Relaxed structures from a DFT study of a Si dangling bond (backed by three Si, a centre of the Pb family) near the interface of SiO2 on Si0.75Ge0.25(110) strained to Si

They can include metastable forms and reference structures, such as a clean host or a free molecule. Learned potentials proposed many of the starting structures, and made any amorphous part.

A reaction's end (Ge24H7O74Si128, net moment 1 μB), relaxed in r2SCAN:
233
Lattice="10.8886 0 0 0 11.5491 0 -0.1192 0.8476 31.2664" pbc="T T T"
Si 1.509 4.101 0.537
Si 1.493 0.327 0.611
Si 7.935 2.167 0.635
Si 7.971 6.085 0.633
Si 1.465 7.906 0.648
Si 2.864 6.043 0.671
Si 2.728 9.888 0.699
Si 2.899 2.208 0.766
Si 6.685 4.142 0.833
Si 6.715 8.043 0.839
Si 8.077 9.943 0.8
Si 6.635 0.221 0.852
Si 0.021 4.132 2.45
Si 0.006 0.314 2.499
Si 9.498 2.213 2.453
Si 9.498 6.036 2.463
Ge 0.019 7.963 2.568
Si 9.542 9.936 2.616
Si 4.028 6.059 2.707
Si 3.989 9.916 2.689
Si 5.348 0.258 2.78
Si 4.045 2.192 2.781
Ge 5.402 4.134 2.804
Ge 5.395 8.006 2.788
Si 1.238 0.284 4.536
Si 8.161 2.208 4.461
Si 1.285 4.174 4.484
Si 8.201 6.059 4.49
Si 6.785 0.304 4.615
Ge 2.613 2.213 4.637
Si 2.667 6.062 4.598
Si 1.299 7.959 4.608
Ge 2.645 9.917 4.632
Ge 8.185 9.918 4.599
Si 6.856 4.144 4.652
Si 6.824 7.961 4.666
Si 10.848 0.263 6.503
Ge 9.465 2.188 6.475
Ge -0.021 4.169 6.489
Si 5.469 4.163 6.548
Si 4.08 6.062 6.5
Si 9.495 6.106 6.461
Si 10.861 7.999 6.547
Si 5.458 0.276 6.559
Ge 4.076 2.226 6.58
Si 5.433 7.991 6.566
Si 4.081 9.918 6.558
Si 9.509 9.908 6.582
Ge 8.122 6.086 8.418
Ge 1.342 0.289 8.463
Si 6.789 0.288 8.493
Si 2.7 2.242 8.517
Si 8.124 2.212 8.463
Si 1.333 4.13 8.474
Si 6.772 4.125 8.485
Ge 2.715 6.074 8.468
Si 1.336 8.021 8.474
Si 6.746 8.029 8.522
Si 2.737 9.898 8.497
Si 8.144 9.92 8.505
Si -0.036 0.294 10.43
Si 4.009 2.227 10.447
Si 9.491 2.213 10.386
Si -0.014 4.115 10.404
Ge 5.412 4.152 10.45
Si 4.072 6.114 10.426
Ge 9.543 6.092 10.392
Si 0.018 8.048 10.431
Si 9.508 9.926 10.429
Ge 5.406 0.292 10.452
Si 5.425 8.016 10.476
Si 4.032 9.891 10.468
Si 8.135 2.219 12.313
Si 1.315 4.138 12.349
Si 2.669 2.217 12.366
Si 6.79 4.124 12.395
Ge 2.675 6.101 12.352
Ge 8.13 6.093 12.374
Si 6.738 8.028 12.434
Si 1.302 8.058 12.412
Si 2.709 9.933 12.422
Ge 8.163 9.927 12.417
Si 1.338 11.83 12.352
Si 6.777 11.863 12.415
Ge 9.523 2.249 14.243
Si 4.061 2.204 14.254
Si 5.433 4.101 14.306
Si -0.013 4.2 14.286
Ge 4.12 6.098 14.317
Si 9.519 6.115 14.3
Ge -0.001 11.8 14.337
Si 5.426 11.863 14.345
Si -0.03 8.027 14.368
Si 5.434 8.077 14.403
Si 9.454 9.901 14.442
Si 4.036 9.96 14.397
Si 1.43 4.145 16.14
Si 2.726 2.207 16.156
Si 6.754 4.128 16.235
Si 2.751 6.046 16.243
Ge 8.062 6.109 16.184
Ge 8.212 2.233 16.262
Ge 1.355 7.988 16.345
Si 1.346 11.868 16.311
Si 6.717 11.915 16.313
Si 6.689 8.078 16.41
Si 2.735 9.962 16.398
Si 8.074 9.982 16.384
Si 9.499 5.941 18.028
Si 4.021 2.273 18.096
Si 0.177 4.215 18.074
Si 9.67 2.335 18.175
Si 5.458 4.123 18.193
Si 4.044 5.998 18.187
Si 10.738 7.92 18.226
Si 9.532 9.923 18.252
Si -0.007 11.838 18.257
Si 5.282 7.969 18.38
Si 4.01 10.027 18.428
Si 5.575 11.781 18.406
O 6.907 11.196 19.202
O 8.581 5.508 19.339
O 3.039 2.323 19.418
O 8.631 2.75 19.389
H 5.238 1.236 19.515
H 2.3 1.703 19.5
O 0.95 4.434 19.526
O 3.133 5.924 19.55
O 6.38 4.081 19.569
O 0.96 11.72 19.613
O 6.108 7.652 19.799
O 8.963 9.925 19.821
O 3.098 10.236 19.798
Si 7.957 4.129 19.925
Si 1.927 5.349 20.446
Si 0.287 7.912 20.529
Si 7.686 10.66 20.492
Si 1.752 10.672 20.596
O 0.955 9.328 20.973
O 1.137 6.624 21.053
H 9.856 7.827 21.171
Si 6.152 8.128 21.339
O 6.818 9.602 21.35
O 8.255 4.141 21.487
O 8.084 11.876 21.479
O 2.491 4.498 21.684
O 4.667 8.233 21.993
O 1.961 11.46 21.977
O 6.98 7.124 22.326
O 3.116 2.088 22.62
O 4.965 3.972 22.568
Si 3.368 3.68 22.735
Si 8.734 4.577 22.946
Si 7.707 0.809 22.979
O 6.617 1.993 22.981
O 9.208 6.132 23.043
Si 2.101 0.972 23.188
O 9.977 3.685 23.431
Si 8.107 7.233 23.506
Si 6.094 3.391 23.591
Si 4.463 8.33 23.601
O 0.72 1.671 23.66
O 8.427 8.827 23.66
O 9.041 1.246 23.753
O 7.386 4.34 23.834
O 7.031 11.135 23.755
O 3.219 9.273 23.967
Si 10.211 2.265 24.175
O 4.129 6.856 24.204
O 2.951 4.061 24.266
O 5.835 8.905 24.256
Si 7.245 9.691 24.404
O 2.697 11.76 24.489
H 0.378 9.183 24.818
O 0.795 10.047 24.822
O 5.349 3.24 25.033
Si 2.393 10.242 24.971
O 7.825 6.824 25.067
Si 3.91 3.789 25.552
Si 3.63 6.685 25.742
O 10.111 2.513 25.781
O 2.027 6.953 25.852
O 7.613 9.923 25.961
O 10.306 7.152 26.109
O 9.096 4.874 26.342
O 4.03 5.222 26.306
Si 8.83 6.467 26.291
O 3.267 2.679 26.516
O 2.868 9.987 26.504
H 6.683 12.255 26.467
O 4.397 7.828 26.578
Si 0.819 7.026 26.923
Si 9.47 3.424 26.955
Si 6.78 10.889 26.98
O 5.317 10.268 27.168
Si 4.088 9.257 27.274
O 8.129 2.796 27.624
O 8.169 7.04 27.645
O 1.384 1.302 27.784
Si 2.659 2.276 27.943
O 0.88 5.742 27.875
O 1.014 8.293 27.895
O 10.488 3.563 28.21
O 7.483 10.884 28.437
O 9.872 12.032 28.541
O 2.184 3.623 28.717
O 9.686 9.431 28.707
O 3.75 1.483 28.843
Si 0.798 4.451 28.819
O 3.867 8.879 28.837
O 7.396 4.956 28.926
Si 7.459 3.357 28.99
Si 7.445 6.555 28.998
Si 0.546 12.124 28.954
O 5.934 2.85 29.074
O 5.939 7.152 29.082
Si 0.36 9.182 29.056
O 1.117 10.614 29.122
Si 8.937 10.818 29.087
Si 4.778 7.991 29.846
Si 4.807 2.07 29.915
O 8.313 2.912 30.308
O 8.333 6.987 30.297
O 0.666 1.335 30.382
O 0.553 4.866 30.364
O 0.476 8.519 30.525
O 3.793 6.984 30.651
O 8.864 10.914 30.694
O 5.525 0.912 30.785
H 3.557 10.753 30.829
O 4.002 3.058 30.912
O 5.518 9.011 30.857
H 5.594 5.037 30.981

A reaction's end (Ge24H7O74Si128, net moment 1 μB), relaxed in r2SCAN:
233
Lattice="10.8886 0 0 0 11.5491 0 -0.1192 0.8476 31.2664" pbc="T T T"
Si 1.511 4.095 0.543
Si 1.497 0.322 0.619
Si 7.938 2.158 0.633
Si 7.97 6.077 0.632
Si 2.866 6.037 0.675
Si 1.468 7.899 0.651
Si 2.73 9.881 0.704
Si 6.636 0.212 0.849
Si 2.903 2.202 0.772
Si 6.687 4.132 0.835
Si 6.715 8.034 0.841
Si 8.079 9.933 0.803
Si 0.009 0.3 2.506
Si 9.5 2.199 2.455
Si 0.024 4.118 2.455
Si 9.499 6.022 2.465
Ge 0.019 7.948 2.569
Si 9.544 9.922 2.619
Si 4.033 6.044 2.71
Si 3.992 9.902 2.693
Si 5.352 0.245 2.78
Si 4.049 2.178 2.787
Ge 5.407 4.119 2.81
Ge 5.399 7.992 2.793
Si 1.242 0.267 4.544
Si 8.166 2.189 4.465
Si 1.288 4.155 4.491
Si 8.205 6.039 4.495
Si 6.789 0.286 4.615
Ge 2.617 2.195 4.645
Si 2.672 6.042 4.601
Si 1.302 7.939 4.609
Ge 2.648 9.897 4.635
Ge 8.189 9.9 4.602
Si 6.861 4.124 4.659
Si 6.828 7.942 4.671
Si 10.855 0.24 6.512
Ge 9.47 2.165 6.482
Ge -0.016 4.145 6.498
Si 4.084 6.037 6.504
Si 9.5 6.082 6.469
Si 5.461 0.253 6.558
Ge 4.079 2.203 6.591
Si 5.474 4.139 6.556
Si -0.022 7.974 6.55
Si 5.438 7.966 6.571
Si 4.085 9.893 6.562
Si 9.515 9.884 6.581
Ge 8.127 6.056 8.429
Ge 1.349 0.261 8.477
Si 6.793 0.26 8.489
Si 2.706 2.215 8.533
Si 8.128 2.184 8.469
Si 1.339 4.101 8.486
Si 6.777 4.097 8.495
Ge 2.723 6.044 8.474
Si 1.342 7.989 8.478
Si 6.752 8 8.527
Si 2.743 9.867 8.502
Si 8.149 9.892 8.5
Si 9.493 2.182 10.396
Si -0.008 4.08 10.418
Si 4.079 6.079 10.433
Ge 9.547 6.056 10.406
Si 0.021 8.012 10.433
Si 9.518 9.893 10.418
Si -0.031 11.813 10.444
Ge 5.41 11.809 10.444
Si 4.014 2.195 10.469
Ge 5.421 4.118 10.463
Si 5.437 7.98 10.485
Si 4.039 9.856 10.474
Si 8.144 2.186 12.328
Si 2.678 2.181 12.398
Si 1.318 4.095 12.368
Si 6.792 4.088 12.416
Ge 8.148 6.042 12.399
Ge 2.675 6.058 12.353
Si 1.304 8.013 12.414
Si 6.756 7.985 12.444
Si 2.705 9.894 12.42
Ge 8.173 9.895 12.395
Si 1.341 11.801 12.374
Si 6.787 11.827 12.396
Si 4.067 2.165 14.301
Ge 9.523 2.213 14.271
Si 0.028 4.137 14.333
Si 5.431 4.067 14.329
Si 9.532 6.049 14.338
Ge 4.103 6.058 14.326
Si 5.425 11.817 14.309
Si -0.036 7.974 14.363
Si 5.423 8.027 14.393
Si 4.032 9.917 14.387
Si 9.486 9.866 14.396
Ge 0.028 11.782 14.379
Si 1.498 4.069 16.197
Ge 8.063 6.048 16.223
Si 6.745 11.823 16.245
Si 2.852 2.155 16.285
Ge 8.19 2.189 16.284
Si 6.718 4.08 16.28
Si 2.725 6.035 16.251
Si 8.066 9.895 16.28
Ge 1.311 7.969 16.356
Si 6.673 8.012 16.393
Si 2.707 9.916 16.37
Si 1.383 11.868 16.375
Si 0.189 4.186 18.088
Si 9.54 5.95 18.053
Si 9.651 2.33 18.193
Si 3.996 6.003 18.201
Si 9.428 9.953 18.17
Si 5.449 11.737 18.202
Si 5.414 4.139 18.256
Si 10.701 7.973 18.261
Si -0.047 11.815 18.278
Si 5.273 7.938 18.373
Si 3.963 9.95 18.386
Si 4.128 2.158 18.529
O 2.581 2.111 19.166
O 8.597 2.781 19.384
O 8.681 5.536 19.406
O 3.029 6.013 19.534
O 6.506 11.625 19.46
O 6.41 4.239 19.576
O 0.931 4.402 19.558
O 8.607 10.052 19.606
O 3.054 10.249 19.742
O 0.733 11.515 19.695
O 6.099 7.665 19.797
H 4.882 2.069 19.875
Si 7.978 4.176 19.943
H 2.546 2.126 20.131
Si 1.873 5.368 20.451
Si 7.472 10.816 20.459
Si 0.261 7.923 20.57
Si 1.725 10.623 20.606
O 1.009 6.572 21.091
O 1.054 9.239 21.09
H 9.803 7.943 21.171
Si 6.121 8.175 21.327
O 6.683 9.691 21.316
O 8.255 4.135 21.51
O 8.085 11.891 21.499
O 2.531 4.524 21.653
O 1.982 11.476 21.947
O 4.637 8.22 21.994
O 6.989 7.193 22.303
O 3.088 2.121 22.536
O 4.974 3.988 22.584
Si 3.377 3.706 22.731
Si 7.713 0.83 22.995
O 6.618 2.011 23.007
Si 8.74 4.598 22.958
O 9.2 6.158 23.031
Si 2.104 0.988 23.155
O 9.991 3.716 23.446
Si 8.107 7.269 23.492
O 0.731 1.689 23.647
Si 6.104 3.413 23.611
Si 4.455 8.341 23.601
O 8.427 8.862 23.658
O 9.052 1.272 23.758
O 7.033 11.163 23.78
O 7.394 4.362 23.853
O 3.217 9.29 23.974
Si 10.225 2.287 24.176
O 4.122 6.867 24.209
O 5.83 8.923 24.245
O 2.945 4.046 24.263
Si 7.239 9.711 24.409
O 2.732 11.797 24.457
H 0.384 9.257 24.786
O 0.807 10.118 24.815
O 5.349 3.265 25.048
Si 2.409 10.286 24.964
O 7.825 6.85 25.054
Si 3.903 3.799 25.559
Si 3.614 6.702 25.743
O 10.129 2.532 25.783
O 2.01 6.96 25.842
O 7.604 9.923 25.97
O 10.295 7.165 26.116
O 9.086 4.886 26.333
O 4.008 5.236 26.306
Si 8.818 6.481 26.284
O 3.262 2.687 26.52
O 2.874 10.032 26.5
H 6.692 12.26 26.485
O 4.375 7.848 26.578
Si 0.811 7.04 26.922
Si 9.471 3.44 26.951
Si 6.781 10.892 26.994
O 5.317 10.278 27.182
Si 4.078 9.278 27.279
O 8.134 2.803 27.619
O 8.15 7.044 27.639
O 1.378 1.314 27.792
Si 2.654 2.286 27.949
O 0.88 5.764 27.885
O 1.022 8.312 27.884
O 10.484 3.585 28.21
O 7.485 10.878 28.449
O 9.87 12.034 28.55
O 2.182 3.636 28.718
O 9.693 9.431 28.709
O 3.744 1.489 28.845
Si 0.797 4.467 28.822
O 3.859 8.891 28.84
O 7.387 4.956 28.923
Si 7.46 3.357 28.986
Si 7.433 6.555 28.994
Si 0.544 12.13 28.962
O 5.936 2.843 29.072
O 5.927 7.152 29.078
Si 0.368 9.187 29.056
O 1.121 10.622 29.129
Si 8.941 10.815 29.095
Si 4.77 7.994 29.845
Si 4.808 2.067 29.916
O 8.314 2.912 30.304
O 8.324 6.984 30.293
O 0.666 1.338 30.392
O 0.553 4.87 30.371
O 0.489 8.514 30.519
O 3.786 6.984 30.648
O 8.873 10.905 30.702
O 5.525 0.906 30.782
H 3.559 10.746 30.833
O 4.006 3.054 30.917
O 5.516 9.005 30.861
H 5.592 5.028 30.986

A reaction's end (Ge24H7O74Si128, net moment 1 μB), relaxed in r2SCAN:
233
Lattice="10.8886 0 0 0 11.5491 0 -0.1192 0.8476 31.2664" pbc="T T T"
Si 1.49 0.323 0.625
Si 7.929 2.159 0.635
Si 1.506 4.097 0.552
Si 7.959 6.074 0.634
Si 2.86 6.038 0.681
Si 1.461 7.899 0.656
Si 2.723 9.882 0.709
Si 2.899 2.203 0.776
Si 6.675 4.131 0.84
Si 6.706 8.033 0.843
Si 8.074 9.929 0.811
Si 6.633 0.21 0.856
Si -0.001 0.301 2.508
Si 9.49 2.199 2.457
Si 0.013 4.117 2.456
Si 9.489 6.02 2.466
Ge 0.008 7.947 2.57
Si 9.535 9.921 2.626
Si 4.025 6.044 2.714
Si 3.984 9.902 2.697
Si 5.346 0.244 2.785
Si 4.042 2.176 2.79
Ge 5.397 4.118 2.815
Ge 5.39 7.992 2.795
Si 1.231 0.266 4.545
Si 8.156 2.188 4.469
Si 1.278 4.154 4.49
Si 8.194 6.038 4.498
Si 6.779 0.285 4.622
Ge 2.606 2.193 4.645
Si 2.661 6.041 4.605
Si 1.292 7.938 4.61
Ge 2.637 9.897 4.638
Ge 8.178 9.899 4.607
Si 6.851 4.123 4.664
Si 6.817 7.941 4.674
Si 10.845 0.239 6.513
Ge 9.461 2.165 6.486
Ge 10.862 4.146 6.496
Si 4.073 6.036 6.506
Si 9.489 6.082 6.47
Si 5.449 0.251 6.564
Ge 4.067 2.202 6.593
Si 5.462 4.138 6.561
Si 5.425 7.965 6.573
Si 10.856 7.973 6.551
Si 4.073 9.893 6.566
Si 9.505 9.884 6.584
Ge 8.114 6.056 8.43
Ge 1.336 0.264 8.476
Si 6.783 0.261 8.495
Si 2.695 2.217 8.535
Si 8.118 2.185 8.476
Si 1.325 4.099 8.48
Si 6.766 4.096 8.499
Ge 2.707 6.042 8.475
Si 1.329 7.99 8.479
Si 6.74 8.002 8.528
Si 2.729 9.87 8.506
Si 8.138 9.893 8.502
Si 9.481 2.181 10.402
Si -0.018 4.075 10.409
Si 4.068 6.079 10.434
Ge 9.538 6.054 10.406
Si 0.008 8.014 10.435
Si 9.507 9.898 10.417
Si -0.04 11.817 10.447
Si 4.003 2.198 10.466
Ge 5.409 4.119 10.467
Si 5.418 7.98 10.482
Si 4.029 9.861 10.472
Ge 5.399 11.814 10.451
Si 8.126 2.188 12.334
Si 1.313 4.095 12.347
Si 2.673 2.183 12.396
Si 6.774 4.091 12.425
Ge 8.127 6.048 12.394
Ge 2.666 6.061 12.357
Si 1.301 8.02 12.408
Si 6.736 7.985 12.437
Si 2.705 9.895 12.423
Ge 8.148 9.896 12.387
Si 1.339 11.802 12.366
Si 6.764 11.835 12.413
Si 4.048 2.178 14.319
Ge 9.515 2.217 14.269
Si 0.006 4.153 14.295
Ge 4.092 6.067 14.334
Si 9.533 6.061 14.312
Si -0.037 7.982 14.347
Si 5.406 11.83 14.34
Si 5.421 4.076 14.352
Si 5.424 8.028 14.401
Si 4.032 9.918 14.393
Si 9.479 9.867 14.369
Ge 0.011 11.777 14.359
Si 1.444 4.11 16.155
Ge 8.108 6.042 16.225
Si 8.063 9.912 16.247
Si 2.753 2.172 16.27
Ge 8.198 2.196 16.296
Si 6.736 4.092 16.29
Si 2.722 6.04 16.27
Si 6.741 11.837 16.273
Ge 1.299 7.978 16.361
Si 6.704 8.01 16.39
Si 2.708 9.926 16.378
Si 1.339 11.845 16.359
Si 4.163 2.201 18.139
Si 0.205 4.174 18.084
Si 9.543 5.938 18.101
Si 9.667 2.321 18.202
Si 4.021 6.028 18.205
Si 9.38 9.967 18.152
Si 5.44 11.786 18.237
Si 5.44 4.147 18.26
Si 10.659 7.992 18.256
Si -0.057 11.791 18.27
Si 5.308 7.959 18.362
Si 3.986 9.965 18.383
O 8.617 2.756 19.406
O 8.607 5.508 19.398
O 1.195 4.218 19.495
O 8.489 10.111 19.543
O 2.942 2.183 19.585
H 2.227 2.889 19.573
O 6.374 4.124 19.631
O 3.083 6.072 19.572
O 6.395 11.748 19.584
O 0.779 11.503 19.668
O 6.113 7.68 19.8
O 3.103 10.261 19.764
Si 7.958 4.131 19.959
Si 1.927 5.369 20.433
H 3.189 2.005 20.523
Si 0.241 7.921 20.532
Si 7.415 10.865 20.474
Si 1.747 10.597 20.594
O 0.907 6.486 20.974
O 1.102 9.194 21.069
H 9.814 7.977 21.196
Si 6.12 8.19 21.328
O 6.653 9.718 21.328
O 8.261 4.117 21.524
O 8.098 11.891 21.52
O 2.561 4.579 21.685
O 1.977 11.466 21.935
O 4.636 8.216 21.999
O 6.996 7.21 22.299
O 3.075 2.134 22.441
O 4.986 3.973 22.601
Si 3.389 3.715 22.744
Si 7.731 0.829 23.017
O 6.631 2.007 23.031
Si 8.747 4.6 22.964
O 9.201 6.161 23.024
Si 2.107 0.993 23.128
O 10.004 3.725 23.451
Si 8.112 7.275 23.491
O 0.752 1.712 23.636
Si 6.12 3.408 23.636
Si 4.458 8.345 23.605
O 8.436 8.866 23.663
O 9.075 1.275 23.767
O 7.049 11.165 23.803
O 7.405 4.364 23.866
O 3.229 9.308 23.974
Si 10.243 2.298 24.184
O 4.109 6.871 24.207
O 5.836 8.922 24.248
O 2.944 3.984 24.275
Si 7.247 9.707 24.422
O 2.773 11.827 24.421
O 0.829 10.188 24.791
H 0.374 9.346 24.86
O 7.824 6.85 25.049
Si 2.432 10.321 24.956
O 5.361 3.267 25.069
Si 3.909 3.785 25.58
Si 3.599 6.706 25.742
O 10.145 2.542 25.788
O 1.995 6.955 25.834
O 7.614 9.91 25.982
O 10.286 7.172 26.122
O 9.086 4.889 26.33
O 3.995 5.237 26.295
Si 8.811 6.483 26.287
O 3.276 2.676 26.543
O 2.883 10.06 26.493
H 6.71 12.251 26.492
O 4.354 7.856 26.573
Si 0.803 7.043 26.925
Si 9.472 3.445 26.957
Si 6.79 10.884 27.004
O 5.321 10.275 27.175
Si 4.074 9.287 27.28
O 8.133 2.804 27.616
O 8.133 7.042 27.637
O 1.367 1.32 27.794
O 0.876 5.77 27.889
O 1.025 8.324 27.871
Si 2.648 2.282 27.968
O 10.481 3.593 28.216
O 7.483 10.867 28.462
O 9.863 12.031 28.555
O 2.179 3.642 28.718
O 9.695 9.428 28.709
Si 0.795 4.474 28.831
O 3.853 8.9 28.838
O 3.73 1.478 28.863
O 7.362 4.953 28.907
Si 7.447 3.354 28.983
Si 7.414 6.551 28.993
Si 0.537 12.132 28.968
O 5.926 2.828 29.061
O 5.909 7.154 29.07
Si 0.372 9.189 29.056
O 1.12 10.625 29.125
Si 8.941 10.808 29.106
Si 4.759 7.998 29.847
Si 4.803 2.062 29.925
O 8.302 2.917 30.302
O 8.307 6.976 30.29
O 0.661 1.341 30.394
O 0.549 4.876 30.375
O 0.497 8.509 30.513
O 3.771 6.99 30.644
O 8.875 10.896 30.711
O 5.522 0.902 30.787
H 3.548 10.745 30.835
O 4.002 3.056 30.917
O 5.512 9.006 30.857
H 5.584 5.029 30.987

A reaction's end (Ge24H7O74Si128, net moment 1 μB), relaxed in r2SCAN:
233
Lattice="10.8886 0 0 0 11.5491 0 -0.1192 0.8476 31.2664" pbc="T T T"
Si 1.507 4.098 0.547
Si 1.489 0.325 0.62
Si 7.927 2.159 0.634
Si 7.957 6.077 0.632
Si 1.46 7.9 0.648
Si 2.86 6.04 0.676
Si 2.721 9.883 0.705
Si 6.627 0.212 0.848
Si 2.897 2.203 0.774
Si 6.676 4.132 0.838
Si 6.704 8.037 0.837
Si 8.072 9.933 0.802
Si -0.002 0.3 2.505
Si 9.488 2.199 2.457
Si 0.013 4.118 2.454
Si 9.487 6.021 2.464
Ge 0.008 7.947 2.566
Si 9.533 9.921 2.62
Si 4.024 6.045 2.71
Si 3.982 9.902 2.695
Si 5.344 0.243 2.78
Si 4.041 2.178 2.788
Ge 5.398 4.119 2.813
Ge 5.389 7.993 2.791
Si 1.23 0.265 4.543
Si 8.154 2.187 4.468
Si 1.276 4.153 4.49
Si 8.193 6.037 4.496
Si 6.777 0.283 4.617
Ge 2.606 2.193 4.645
Si 2.66 6.04 4.601
Si 1.29 7.937 4.608
Ge 2.635 9.895 4.636
Ge 8.177 9.897 4.601
Si 6.849 4.123 4.664
Si 6.816 7.94 4.67
Si 10.842 0.236 6.512
Ge 9.456 2.161 6.485
Ge 10.859 4.141 6.496
Si 4.071 6.033 6.505
Si 9.486 6.079 6.471
Si 5.448 0.248 6.56
Ge 4.066 2.199 6.591
Si 5.461 4.135 6.561
Si 5.424 7.962 6.57
Si 10.854 7.97 6.551
Si 4.071 9.889 6.564
Si 9.503 9.88 6.58
Ge 8.113 6.05 8.432
Ge 1.334 0.256 8.476
Si 6.778 0.253 8.492
Si 2.692 2.209 8.532
Si 8.113 2.178 8.474
Si 1.324 4.095 8.482
Si 6.762 4.09 8.504
Ge 2.708 6.037 8.474
Si 1.327 7.982 8.48
Si 6.736 7.994 8.526
Si 2.726 9.862 8.504
Si 8.135 9.886 8.497
Si 9.476 2.174 10.402
Si -0.023 4.071 10.414
Ge 9.531 6.046 10.411
Si 4.064 6.069 10.434
Si 0.007 8.002 10.437
Si 9.505 9.884 10.412
Ge 5.392 11.8 10.448
Si 10.843 11.806 10.444
Si 3.999 2.188 10.467
Ge 5.407 4.11 10.477
Si 5.416 7.972 10.482
Si 4.019 9.848 10.476
Si 8.123 2.178 12.336
Si 2.665 2.171 12.395
Si 1.302 4.085 12.361
Si 6.771 4.078 12.439
Ge 2.665 6.044 12.357
Ge 8.126 6.034 12.403
Si 1.292 7.996 12.418
Si 6.736 7.974 12.436
Si 2.688 9.883 12.426
Ge 8.153 9.881 12.381
Si 1.324 11.793 12.373
Si 6.769 11.817 12.4
Si 4.059 2.153 14.291
Ge 9.492 2.209 14.283
Si -0.005 4.135 14.314
Ge 4.092 6.046 14.333
Si 9.499 6.035 14.345
Si 5.415 11.805 14.321
Si 5.422 4.054 14.371
Si -0.05 7.953 14.366
Si 5.418 8.01 14.393
Si 9.476 9.843 14.367
Si 4.028 9.9 14.386
Ge -0.007 11.767 14.367
Si 2.773 2.143 16.232
Si 1.465 4.084 16.158
Si 8.068 9.87 16.244
Si 6.764 11.796 16.244
Ge 8.173 2.187 16.317
Si 2.72 6.031 16.26
Ge 8.041 6.006 16.257
Si 1.351 11.825 16.344
Si 6.658 4.053 16.367
Ge 1.295 7.964 16.37
Si 6.68 7.992 16.387
Si 2.712 9.904 16.371
Si 0.211 4.181 18.078
Si 9.543 5.931 18.078
Si 9.394 9.949 18.147
Si 4.051 2.045 18.21
Si 9.695 2.306 18.194
Si 3.98 6.054 18.225
Si 5.48 11.748 18.2
Si 10.672 7.976 18.272
Si -0.045 11.774 18.26
Si 5.299 7.951 18.369
Si 3.992 9.955 18.381
Si 5.292 4.093 18.48
O 2.889 1.828 19.369
O 8.7 2.728 19.439
O 8.694 5.495 19.429
H 4.161 3.892 19.55
O 1.058 4.35 19.5
O 2.962 6.184 19.522
O 8.522 10.094 19.547
O 6.435 11.721 19.545
O 6.48 4.105 19.622
O 3.096 10.235 19.746
O 0.736 11.442 19.665
O 6.119 7.675 19.797
Si 8.043 4.112 19.974
H 3.108 1.928 20.305
Si 1.879 5.399 20.429
Si 7.44 10.854 20.466
Si 0.248 7.93 20.573
Si 1.755 10.602 20.593
O 0.903 6.519 21.064
O 1.117 9.202 21.091
H 9.799 8.023 21.19
Si 6.126 8.19 21.326
O 6.672 9.713 21.32
O 8.332 4.095 21.539
O 8.106 11.892 21.51
O 2.571 4.61 21.651
O 1.986 11.482 21.924
O 4.642 8.228 21.99
O 6.995 7.21 22.303
O 3.079 2.153 22.466
O 4.99 3.994 22.577
Si 3.387 3.736 22.708
Si 7.732 0.845 23.001
O 6.627 2.017 23.006
Si 8.771 4.606 22.982
O 9.206 6.173 23.034
Si 2.115 1.009 23.119
O 10.028 3.753 23.504
Si 8.11 7.278 23.495
O 0.75 1.706 23.642
Si 6.116 3.42 23.61
Si 4.457 8.356 23.595
O 8.432 8.87 23.667
O 9.07 1.306 23.753
O 7.059 11.18 23.796
O 7.407 4.369 23.852
O 3.221 9.308 23.964
Si 10.251 2.304 24.191
O 2.951 4.034 24.246
O 4.12 6.882 24.201
O 5.831 8.943 24.241
Si 7.245 9.721 24.415
O 2.77 11.828 24.416
H 0.388 9.325 24.793
O 0.824 10.18 24.795
Si 2.428 10.325 24.945
O 5.356 3.274 25.044
O 7.821 6.853 25.054
Si 3.906 3.802 25.548
Si 3.607 6.711 25.733
O 10.145 2.525 25.802
O 2.002 6.962 25.832
O 7.604 9.924 25.979
O 10.288 7.168 26.118
O 9.085 4.885 26.333
O 4.004 5.244 26.288
Si 8.813 6.481 26.285
O 3.263 2.696 26.515
O 2.886 10.064 26.484
H 6.691 12.263 26.491
O 4.361 7.86 26.57
Si 0.808 7.048 26.917
Si 9.474 3.442 26.957
Si 6.782 10.896 27.001
O 5.32 10.279 27.193
Si 4.072 9.29 27.274
O 8.135 2.805 27.623
O 8.142 7.042 27.639
O 1.374 1.326 27.789
Si 2.653 2.296 27.944
O 0.88 5.778 27.889
O 1.024 8.328 27.867
O 10.482 3.598 28.218
O 7.486 10.885 28.457
O 9.87 12.04 28.553
O 2.183 3.648 28.711
O 9.695 9.438 28.706
O 3.74 1.494 28.84
Si 0.799 4.479 28.823
O 3.846 8.896 28.834
O 7.374 4.958 28.922
Si 7.455 3.359 28.988
Si 7.421 6.557 28.993
Si 0.372 9.195 29.048
Si 0.545 12.138 28.96
O 5.933 2.841 29.073
O 5.915 7.156 29.073
O 1.123 10.63 29.123
Si 8.943 10.82 29.099
Si 4.758 7.999 29.839
Si 4.802 2.068 29.915
O 8.309 2.917 30.307
O 8.31 6.986 30.292
O 0.667 1.344 30.39
O 0.554 4.878 30.372
O 0.495 8.515 30.508
O 3.775 6.989 30.644
O 8.875 10.905 30.706
O 5.515 0.905 30.781
H 3.55 10.749 30.835
O 3.998 3.054 30.915
O 5.506 9.009 30.855
H 5.579 5.027 30.99
